Relaxed surfaces of Sc3Sb2S (P-3m1)

Miller indices refer to the conventional cell with roughly a = 4.0 Å, c = 9.9 Å. A slab's termination, or an adsorbate's site, needn't be the most stable one. Unless it was free, the lattice is the bulk crystal's, which may come from another functional.

A (0001) slab (4 S, 8 Sb and 12 Sc atoms), relaxed in r2SCAN:
24
Lattice="3.9811 0 0 0 6.8955 0 0 0 34.7265" pbc="T T F"
S 0 6.766 7.603
Sc 1.991 0.88 8.849
Sc 0 4.792 9.075
Sb 0 2.307 10.507
Sb 1.991 5.737 10.792
Sc 1.991 3.379 12.41
Sc 0 0.08 12.474
Sb 0 4.599 14.149
Sb 1.991 1.155 14.214
Sc 0 2.324 15.941
Sc 1.991 5.727 15.933
S 1.991 3.455 17.374
S 0 6.888 17.352
Sc 1.991 1.123 18.785
Sc 0 4.617 18.793
Sb 0 2.293 20.512
Sb 1.991 5.745 20.578
Sc 0 0.069 22.316
Sc 1.991 3.368 22.252
Sb 0 4.606 23.934
Sb 1.991 1.141 24.22
Sc 1.991 5.551 25.652
Sc 0 2.568 25.878
S 1.991 3.577 27.123
